Relaxed crystal structures

Ga2SbP (R3m), relaxed in r2SCAN:
{"group": "R3m", "cell": {"a": 4.097, "c": 20.154}, "sites": [["Ga", "3a", 0, 0, 0], ["Ga", "3a", 0, 0, 0.4854], ["Sb", "3a", 0, 0, 0.6169], ["P", "3a", 0, 0, 0.1169]]}

Al2AsP (R3m), relaxed in r2SCAN:
{"group": "R3m", "cell": {"a": 3.944, "c": 19.326}, "sites": [["Al", "3a", 0, 0, 0], ["Al", "3a", 0, 0, 0.4953], ["As", "3a", 0, 0, 0.6224], ["P", "3a", 0, 0, 0.1228]]}
